Relaxed surfaces of Bi2Pb2Te5 (P-3m1)

Miller indices refer to the conventional cell with roughly a = 4.5 Å, c = 18.0 Å. A slab's termination, or an adsorbate's site, needn't be the most stable one. Unless it was free, the lattice is the bulk crystal's, which may come from another functional.

A (12-32) slab (16 Bi, 16 Pb and 40 Te atoms), relaxed in r2SCAN+rVV10:
72
Lattice="11.8416 0 0 3.3833 18.1925 0 0 0 26.0121" pbc="T T F"
Te 12.569 10.619 7.335
Te 5.946 14.409 7.477
Bi 3.032 12.366 7.691
Te 7.641 0.223 7.776
Pb 8.322 16.391 7.817
Pb 10.189 2.277 8.297
Te 0.88 4.208 8.309
Te 8.403 10.831 8.651
Bi 3.624 6.285 8.934
Te 6.019 7.927 8.863
Bi 10.864 12.344 8.938
Te 13.463 14.616 8.871
Pb 4.238 16.38 9.054
Te 3.371 0.435 9.176
Pb 6.057 2.202 9.481
Te 8.524 4.368 9.702
Bi 6.77 12.878 10.016
Te 4.179 11.171 10.137
Bi 11.191 6.122 10.16
Te 1.762 8.137 10.296
Te 9.259 15.019 10.364
Pb 11.764 17.14 10.371
Te 11.024 0.717 10.775
Pb 1.7 2.727 10.813
Te 4.305 4.642 11.253
Bi 6.858 6.869 11.458
Te 11.804 11.383 11.607
Te 9.407 8.404 11.65
Bi 2.503 13.162 11.729
Te 4.984 15.262 11.786
Pb 7.491 17.211 11.827
Te 6.729 0.946 12.191
Pb 9.282 2.92 12.37
Te 11.917 4.836 12.691
Bi 2.716 6.99 12.907
Te 7.535 11.621 12.884
Te 5.153 8.695 13.128
Bi 9.971 13.326 13.105
Te 12.612 15.48 13.321
Pb 3.406 17.396 13.642
Te 2.575 1.178 13.821
Pb 5.196 3.105 14.185
Te 7.704 5.054 14.226
Bi 10.184 7.154 14.283
Te 12.725 8.933 14.405
Te 3.281 11.912 14.362
Bi 5.83 13.447 14.555
Te 8.382 15.674 14.759
Te 10.121 1.407 15.238
Pb 10.987 17.589 15.199
Pb 0.923 3.176 15.641
Te 3.429 5.297 15.648
Te 10.925 12.179 15.716
Te 8.508 9.145 15.875
Bi 13.338 14.194 15.852
Bi 5.918 7.438 15.996
Te 4.163 15.948 16.311
Pb 6.63 18.114 16.531
Te 5.933 1.688 16.836
Pb 8.449 3.936 16.959
Te 11.066 5.7 17.141
Bi 1.823 7.972 17.075
Te 6.668 12.389 17.149
Bi 9.064 14.031 17.078
Te 4.285 9.485 17.361
Te 11.808 16.108 17.703
Pb 14.341 18.039 17.715
Te 1.663 1.901 18.236
Pb 4.365 3.925 18.196
Bi 9.655 7.95 18.321
Te 6.742 5.907 18.535
Te 11.96 9.697 18.677

A (21-30) slab (16 Bi, 16 Pb and 40 Te atoms), relaxed in r2SCAN+rVV10:
72
Lattice="11.8416 0 0 0 17.955 0 0 0 28.6219" pbc="T T F"
Te 0.743 10.107 7.567
Bi 2.972 11.913 7.999
Te 5.925 13.998 8.12
Te 8.342 10.283 8.736
Pb 8.3 15.872 8.761
Te 11.031 17.9 9.021
Bi 10.833 11.664 9.275
Te 1.574 13.966 9.5
Pb 1.717 1.9 9.835
Pb 4.197 15.71 9.947
Te 4.269 3.826 10.144
Te 4.162 10.402 10.226
Bi 6.753 12.111 10.417
Te 6.747 17.89 10.444
Pb 9.439 1.645 10.995
Bi 7.051 5.829 11.038
Te 9.257 14.141 11.085
Te 9.441 7.453 11.301
Pb 11.763 16.259 11.401
Te 0.071 3.768 11.537
Te 11.778 10.341 11.785
Te 2.569 0.002 12.057
Bi 2.448 12.112 12.124
Bi 2.749 5.435 12.225
Pb 5.093 1.973 12.387
Te 4.944 14.203 12.475
Te 5.159 7.424 12.654
Pb 7.471 16.087 12.85
Te 7.516 10.426 13.039
Te 7.687 3.832 13.08
Te 10.111 0.003 13.489
Bi 9.945 12.049 13.532
Bi 10.25 5.953 13.671
Pb 0.825 1.932 13.958
Te 0.952 7.462 14.108
Te 0.77 14.149 14.061
Te 3.277 10.493 14.514
Te 3.46 3.806 14.56
Pb 3.404 16.023 14.664
Bi 5.821 12.002 14.95
Bi 6.126 5.906 15.089
Te 5.959 17.952 15.133
Te 8.383 14.123 15.542
Te 8.554 7.529 15.583
Pb 8.599 1.868 15.772
Te 10.912 10.531 15.968
Te 11.127 3.752 16.147
Pb 10.977 15.981 16.235
Bi 1.481 12.52 16.396
Bi 1.782 5.843 16.497
Te 1.661 17.953 16.565
Te 4.293 7.614 16.837
Te 4.158 14.187 17.085
Pb 4.307 1.696 17.221
Te 6.63 10.502 17.321
Te 6.813 3.813 17.537
Bi 9.019 12.126 17.584
Pb 6.631 16.31 17.627
Te 9.324 0.065 18.178
Bi 9.318 5.844 18.205
Te 0.067 7.553 18.396
Te 11.802 14.129 18.478
Pb 0.032 2.244 18.675
Pb 2.512 16.055 18.786
Te 2.655 3.989 19.121
Bi 5.238 6.291 19.347
Te 5.04 0.055 19.601
Pb 7.771 2.083 19.861
Te 7.729 7.672 19.886
Te 10.146 3.957 20.501
Bi 1.257 6.042 20.622
Te 3.486 7.848 21.055

A (01-13) slab (8 Bi, 8 Pb and 20 Te atoms), relaxed in r2SCAN+rVV10 with the first 18 atoms held:
36
Lattice="4.4757 0 0 -2.2379 21.3915 0 0 0 24.7116" pbc="T T F"
Te 2.238 12.264 10.483
Te 0 0 10.729
Bi 0 14.357 10.667
Te 2.238 16.747 10.659
Pb 0 19.063 10.698
Pb 2.238 2.329 10.76
Te 0 4.645 10.8
Bi 2.238 7.035 10.791
Te 0 9.128 10.975
Te 0 14.371 13.737
Bi 2.238 16.464 13.92
Te 0 18.854 13.912
Te 2.238 2.107 13.982
Pb 0 4.436 14.014
Bi 0 9.142 14.045
Pb 2.238 21.17 13.951
Te 2.238 6.752 14.053
Te 2.238 11.235 14.228
Te 0 10.099 7.262
Bi 2.238 12.008 7.514
Te 0 14.6 7.466
Te 2.238 2.48 7.632
Pb 2.238 16.687 7.583
Te 0 19.227 7.613
Pb 0 0.025 7.674
Te 2.238 6.93 7.796
Bi 0 4.775 7.862
Te 2.238 16.568 16.916
Bi 0 18.724 16.85
Pb 2.238 2.082 17.038
Te 0 4.271 17.098
Pb 2.238 6.811 17.128
Te 2.238 21.018 17.08
Te 0 8.899 17.245
Bi 2.238 11.49 17.197
Te 0 13.4 17.45

A (12-31) slab (16 Bi, 16 Pb and 40 Te atoms), relaxed in r2SCAN+rVV10:
72
Lattice="11.8416 0 0 -4.2292 18.0146 0 0 0 27.3506" pbc="T T F"
Te 0.694 10.472 7.368
Bi 2.993 12.191 7.827
Te 5.913 14.3 7.757
Pb -3.547 16.226 8.266
Te 3.412 0.232 8.395
Te 8.35 10.623 8.663
Pb 5.951 2.234 9.082
Bi -1.004 12.047 9.118
Te 8.493 4.168 9.249
Te 1.591 14.324 9.212
Pb 4.198 16.122 9.494
Te 10.962 0.33 9.812
Bi -0.587 6.203 10.026
Te 1.798 7.874 10.141
Pb 1.818 2.07 10.25
Te 4.191 10.829 10.16
Bi 6.746 12.585 10.18
Te 4.291 4.216 10.639
Te -2.593 14.665 10.699
Pb -0.086 16.776 10.884
Bi 6.969 5.928 11.226
Te 6.792 0.497 11.434
Te 9.386 7.923 11.522
Pb 9.318 2.492 11.625
Te -0.057 10.876 11.711
Bi 2.46 12.655 11.933
Te 4.952 14.786 12.115
Te 0.082 4.364 12.198
Pb 7.471 16.709 12.335
Bi 2.628 6.555 12.602
Te 2.493 0.6 12.848
Te 5.172 8.093 12.889
Te 7.526 11.097 12.907
Pb 5.043 2.558 13.185
Bi -1.861 12.747 13.291
Te 7.672 4.459 13.669
Te 0.786 14.866 13.682
Bi -1.522 6.579 14.06
Pb 3.415 16.767 14.166
Te 0.932 8.228 14.444
Te 10.194 0.71 14.502
Te 3.286 11.232 14.462
Bi 5.83 12.77 14.749
Pb 0.988 2.616 15.015
Te 3.507 4.539 15.235
Te -3.466 14.961 15.152
Bi 5.998 6.67 15.418
Te 8.516 8.449 15.64
Pb -0.859 16.833 15.725
Te -0.927 11.402 15.828
Te 5.896 0.814 15.917
Bi 1.489 13.397 16.125
Pb 8.544 2.549 16.466
Te -0.79 4.661 16.652
Te 4.167 15.109 16.712
Pb 6.641 17.255 17.101
Bi 1.712 6.74 17.171
Te 4.268 8.497 17.191
Te 6.661 11.451 17.21
Bi -2.796 13.123 17.325
Te 1.726 0.981 17.539
Pb 4.26 3.203 17.857
Te 6.867 5.001 18.139
Te -0.034 15.158 18.102
Bi 9.463 7.278 18.232
Pb 2.508 17.091 18.269
Te 0.108 8.702 18.688
Te 9.275 1.079 18.956
Pb 0.164 3.099 19.084
Bi 5.466 7.134 19.524
Te 2.545 5.025 19.593
Te 7.764 8.854 19.983

A (11-22) slab (10 Bi, 10 Pb and 25 Te atoms), relaxed in r2SCAN+rVV10:
45
Lattice="7.7522 0 0 0 18.5044 0 0 0 25.013" pbc="T T F"
Te 2.449 13.664 7.177
Pb 4.895 15.344 7.691
Bi 4.128 5.133 7.84
Te 6.501 6.734 8.009
Te 7.741 17.516 8.004
Te 1.048 9.658 8.541
Pb 2.489 0.667 8.66
Te 5.272 2.727 8.999
Bi 3.35 11.459 9.004
Te 6.319 13.245 9.328
Pb 1.102 15.081 9.572
Bi 7.74 4.674 9.742
Te 2.668 6.194 10.171
Te 3.867 16.918 10.156
Pb 6.589 0.022 10.588
Te 5.027 9.084 10.704
Bi 7.541 10.591 10.957
Te 1.416 1.985 11.185
Te 2.468 12.68 11.53
Bi 3.953 3.917 11.841
Pb 5.185 14.424 11.922
Te 6.531 5.62 12.239
Te 0 16.339 12.507
Te 1.221 8.554 12.774
Pb 2.567 18.255 13.091
Bi 3.799 10.257 13.172
Te 5.284 1.494 13.483
Te 6.336 12.189 13.828
Bi 0.211 3.583 14.056
Te 2.726 5.09 14.309
Pb 1.163 14.152 14.425
Te 5.084 7.98 14.842
Te 3.885 15.761 14.857
Bi 0.012 9.5 15.271
Pb 6.65 17.598 15.441
Te 1.433 0.93 15.685
Bi 4.402 2.716 16.009
Te 2.48 11.448 16.014
Pb 5.263 13.507 16.353
Te 6.704 4.516 16.472
Te 1.252 7.44 17.004
Te 0.011 15.163 17.009
Bi 3.624 9.041 17.173
Pb 2.857 17.334 17.322
Te 5.304 0.51 17.836

A (11-25) slab (12 Bi, 12 Pb and 30 Te atoms), relaxed in r2SCAN+rVV10:
54
Lattice="7.7522 0 0 3.8761 21.1561 0 0 0 25.7052" pbc="T T F"
Pb 2.698 1.742 7.424
Bi 4.075 6.094 7.821
Te 7.737 20.202 7.917
Te 4.932 11.297 8.004
Te 6.315 15.528 7.952
Te 5.185 3.395 8.094
Te 6.456 7.53 8.484
Bi 7.229 12.883 8.982
Pb 8.791 16.99 9
Pb 6.417 0.296 9.149
Bi 7.787 5.069 9.523
Te 8.919 10.043 9.835
Te 3.878 18.833 9.831
Te 10.194 14.385 9.902
Te 1.386 2.098 10.105
Te 2.636 6.362 10.387
Bi 3.688 11.462 10.592
Pb 4.994 15.984 10.661
Pb 6.458 20.279 10.725
Bi 3.911 3.598 11.267
Te 5.077 8.912 11.752
Te 6.339 13.196 11.779
Te 7.743 17.62 11.811
Te 5.29 0.854 11.914
Te 6.509 5.15 12.144
Bi 7.691 10.336 12.495
Pb 9.016 14.869 12.807
Pb 10.364 19.158 12.898
Bi 7.813 2.535 13.211
Te 8.995 7.721 13.561
Te 2.462 12.017 13.792
Te 3.886 16.408 13.894
Te 5.29 20.831 13.926
Te 2.675 3.959 13.953
Bi 3.841 9.273 14.438
Pb 5.17 13.749 14.981
Pb 6.634 18.043 15.044
Bi 4.064 1.409 15.113
Te 5.116 6.509 15.318
Te 6.366 10.773 15.6
Te 9.187 19.642 15.803
Te 6.585 2.828 15.871
Te 7.75 15.194 15.875
Bi 7.717 7.802 16.182
Pb 9.088 12.575 16.556
Pb 10.589 17.037 16.705
Bi 4.4 21.144 16.724
Te 1.296 5.341 17.221
Te 2.568 9.476 17.612
Te 2.82 1.574 17.701
Te 3.891 13.825 17.788
Te 5.314 18.499 17.754
Bi 3.677 6.777 17.884
Pb 5.054 11.129 18.282

A (01-12) slab (6 Bi, 6 Pb and 15 Te atoms), relaxed in r2SCAN+rVV10:
27
Lattice="4.4757 0 0 0 19.557 0 0 0 25.0987" pbc="T T F"
Te 0 10.467 7.253
Bi 2.238 12.304 7.751
Te 0 15 8.008
Pb 2.238 17.112 8.403
Te 0 0 8.937
Pb 2.238 2.154 9.502
Te 0 4.552 9.959
Bi 2.238 6.75 10.702
Te 2.238 12.069 10.721
Te 0 8.843 11.006
Bi 0 14.117 11.032
Te 2.238 16.539 11.485
Pb 0 18.829 12.037
Te 2.238 1.536 12.549
Pb 0 3.801 13.062
Te 2.238 6.09 13.614
Bi 0 8.512 14.067
Te 0 13.787 14.093
Te 2.238 10.561 14.378
Bi 2.238 15.88 14.396
Te 0 18.078 15.139
Pb 2.238 0.919 15.597
Te 0 3.073 16.162
Pb 2.238 5.518 16.695
Te 0 7.63 17.09
Bi 2.238 10.326 17.348
Te 0 12.163 17.845
